Relaxed structures: Pd8Zn2P

One point defect at a time was put into Pd8Zn2P: P vacancy; Zn vacancy; Pd-on-Zn antisite. The perfect cell has 44 atoms. Its lattice was held, and the atoms relaxed.

Pd8Zn2P (P4/mmm), relaxed in r2SCAN+D3(BJ)-ATM:
{"group": "P4/mmm", "cell": {"a": 3.87, "c": 10.673}, "sites": [["P", "1a", 0, 0, 0], ["Pd", "2e", 0, 0.5, 0.5], ["Pd", "2g", 0, 0, 0.3173], ["Pd", "4i", 0, 0.5, 0.1318], ["Zn", "2h", 0.5, 0.5, 0.3179]]}

A neutral P vacancy in Pd8Zn2P (P4/mmm), 44-atom cell, relaxed in r2SCAN:
{"group": "I4/mmm", "cell": {"a": 7.761, "c": 21.416}, "sites": [["P", "2b", 0, 0, 0.5], ["P", "4c", 0, 0.5, 0], ["Pd", "4e", 0, 0, 0.1575], ["Pd", "4e", 0, 0, 0.3405], ["Pd", "8g", 0, 0.5, 0.1577], ["Pd", "16n", 0, 0.2466, 0.0646], ["Pd", "16n", 0, 0.25, 0.4342], ["Pd", "16n", 0, 0.2508, 0.2494], ["Zn", "16m", 0.2492, 0.2492, 0.158]]}

A neutral P vacancy in Pd8Zn2P (P4/mmm), 44-atom cell, relaxed in PBEsol:
{"group": "I4/mmm", "cell": {"a": 7.709, "c": 21.26}, "sites": [["P", "2b", 0, 0, 0.5], ["P", "4c", 0, 0.5, 0], ["Pd", "4e", 0, 0, 0.1578], ["Pd", "4e", 0, 0, 0.3403], ["Pd", "8g", 0, 0.5, 0.1578], ["Pd", "16n", 0, 0.2458, 0.0645], ["Pd", "16n", 0, 0.2502, 0.4342], ["Pd", "16n", 0, 0.2509, 0.2494], ["Zn", "16m", 0.2493, 0.2493, 0.1581]]}

A neutral P vacancy in Pd8Zn2P (P4/mmm), 44-atom cell, relaxed in r2SCAN+D3(BJ)-ATM:
{"group": "I4/mmm", "cell": {"a": 7.74, "c": 21.347}, "sites": [["P", "2b", 0, 0, 0.5], ["P", "4c", 0, 0.5, 0], ["Pd", "4e", 0, 0, 0.1576], ["Pd", "4e", 0, 0, 0.3405], ["Pd", "8g", 0, 0.5, 0.1577], ["Pd", "16n", 0, 0.2463, 0.0645], ["Pd", "16n", 0, 0.2501, 0.4342], ["Pd", "16n", 0, 0.2508, 0.2494], ["Zn", "16m", 0.2492, 0.2492, 0.158]]}

A neutral Zn vacancy in Pd8Zn2P (P4/mmm), 44-atom cell, relaxed in r2SCAN:
{"group": "I4mm", "cell": {"a": 7.761, "c": 21.416}, "sites": [["P", "8c", 0.2492, 0.2492, 0.2504], ["Pd", "8c", 0.2485, 0.2485, 0.5912], ["Pd", "8c", 0.2499, 0.2499, 0.9086], ["Pd", "8d", 0, 0.2499, 0.6847], ["Pd", "8d", 0, 0.2499, 0.1837], ["Pd", "8d", 0, 0.2499, 0.4994], ["Pd", "8d", 0, 0.25, 0.316], ["Pd", "8d", 0, 0.2507, 0.8164], ["Pd", "8d", 0, 0.2508, 0.0001], ["Zn", "2a", 0, 0, 0.091], ["Zn", "2a", 0, 0, 0.5904], ["Zn", "2a", 0, 0, 0.9092], ["Zn", "4b", 0, 0.5, 0.0907], ["Zn", "4b", 0, 0.5, 0.4087]]}

A neutral Zn vacancy in Pd8Zn2P (P4/mmm), 44-atom cell, relaxed in PBEsol:
{"group": "I4mm", "cell": {"a": 7.709, "c": 21.26}, "sites": [["P", "8c", 0.2492, 0.2492, 0.2504], ["Pd", "8c", 0.2486, 0.2486, 0.5909], ["Pd", "8c", 0.2493, 0.2493, 0.4089], ["Pd", "8d", 0, 0.2493, 0.4993], ["Pd", "8d", 0, 0.2497, 0.3161], ["Pd", "8d", 0, 0.2499, 0.6846], ["Pd", "8d", 0, 0.2499, 0.1837], ["Pd", "8d", 0, 0.2508, 0.8166], ["Pd", "8d", 0, 0.2509, 0.9999], ["Zn", "2a", 0, 0, 0.0907], ["Zn", "2a", 0, 0, 0.5906], ["Zn", "2a", 0, 0, 0.9092], ["Zn", "4b", 0, 0.5, 0.0907], ["Zn", "4b", 0, 0.5, 0.4088]]}

A neutral Zn vacancy in Pd8Zn2P (P4/mmm), 44-atom cell, relaxed in r2SCAN+D3(BJ)-ATM:
{"group": "I4mm", "cell": {"a": 7.74, "c": 21.347}, "sites": [["P", "8c", 0.2492, 0.2492, 0.2504], ["Pd", "8c", 0.2485, 0.2485, 0.5912], ["Pd", "8c", 0.2498, 0.2498, 0.4087], ["Pd", "8d", 0, 0.2497, 0.4994], ["Pd", "8d", 0, 0.2498, 0.3161], ["Pd", "8d", 0, 0.2499, 0.6846], ["Pd", "8d", 0, 0.2499, 0.1837], ["Pd", "8d", 0, 0.2507, 0.8165], ["Pd", "8d", 0, 0.2508, 0], ["Zn", "2a", 0, 0, 0.0909], ["Zn", "2a", 0, 0, 0.5905], ["Zn", "2a", 0, 0, 0.9091], ["Zn", "4b", 0, 0.5, 0.0907], ["Zn", "4b", 0, 0.5, 0.4087]]}

A neutral Pd-on-Zn antisite in Pd8Zn2P (P4/mmm), 44-atom cell, relaxed in r2SCAN:
{"group": "I4mm", "cell": {"a": 7.761, "c": 21.416}, "sites": [["P", "8c", 0.2494, 0.2494, 0.2495], ["Pd", "2a", 0, 0, 0.4116], ["Pd", "8c", 0.2458, 0.2458, 0.9086], ["Pd", "8c", 0.2489, 0.2489, 0.5915], ["Pd", "8d", 0, 0.2493, 0.001], ["Pd", "8d", 0, 0.2498, 0.3156], ["Pd", "8d", 0, 0.25, 0.8152], ["Pd", "8d", 0, 0.2501, 0.6842], ["Pd", "8d", 0, 0.2501, 0.1838], ["Pd", "8d", 0, 0.2529, 0.4999], ["Zn", "2a", 0, 0, 0.0918], ["Zn", "2a", 0, 0, 0.5908], ["Zn", "2a", 0, 0, 0.9092], ["Zn", "4b", 0, 0.5, 0.0914], ["Zn", "4b", 0, 0.5, 0.4086]]}

A neutral Pd-on-Zn antisite in Pd8Zn2P (P4/mmm), 44-atom cell, relaxed in PBEsol:
{"group": "I4mm", "cell": {"a": 7.709, "c": 21.26}, "sites": [["P", "8c", 0.2495, 0.2495, 0.2495], ["Pd", "2a", 0, 0, 0.4114], ["Pd", "8c", 0.2466, 0.2466, 0.9088], ["Pd", "8c", 0.2492, 0.2492, 0.5912], ["Pd", "8d", 0, 0.2494, 0.3158], ["Pd", "8d", 0, 0.2494, 0.0009], ["Pd", "8d", 0, 0.25, 0.6841], ["Pd", "8d", 0, 0.25, 0.8153], ["Pd", "8d", 0, 0.2501, 0.1838], ["Pd", "8d", 0, 0.2523, 0.4998], ["Zn", "2a", 0, 0, 0.0918], ["Zn", "2a", 0, 0, 0.5907], ["Zn", "2a", 0, 0, 0.9092], ["Zn", "4b", 0, 0.5, 0.0913], ["Zn", "4b", 0, 0.5, 0.4086]]}

A neutral Pd-on-Zn antisite in Pd8Zn2P (P4/mmm), 44-atom cell, relaxed in r2SCAN+D3(BJ)-ATM:
{"group": "I4mm", "cell": {"a": 7.74, "c": 21.347}, "sites": [["P", "8c", 0.2494, 0.2494, 0.2495], ["Pd", "2a", 0, 0, 0.4116], ["Pd", "8c", 0.2459, 0.2459, 0.9086], ["Pd", "8c", 0.249, 0.249, 0.5914], ["Pd", "8d", 0, 0.2492, 0.001], ["Pd", "8d", 0, 0.2499, 0.3156], ["Pd", "8d", 0, 0.25, 0.8153], ["Pd", "8d", 0, 0.25, 0.6841], ["Pd", "8d", 0, 0.2501, 0.1837], ["Pd", "8d", 0, 0.2529, 0.4999], ["Zn", "2a", 0, 0, 0.0918], ["Zn", "2a", 0, 0, 0.5907], ["Zn", "2a", 0, 0, 0.9092], ["Zn", "4b", 0, 0.5, 0.0914], ["Zn", "4b", 0, 0.5, 0.4086]]}
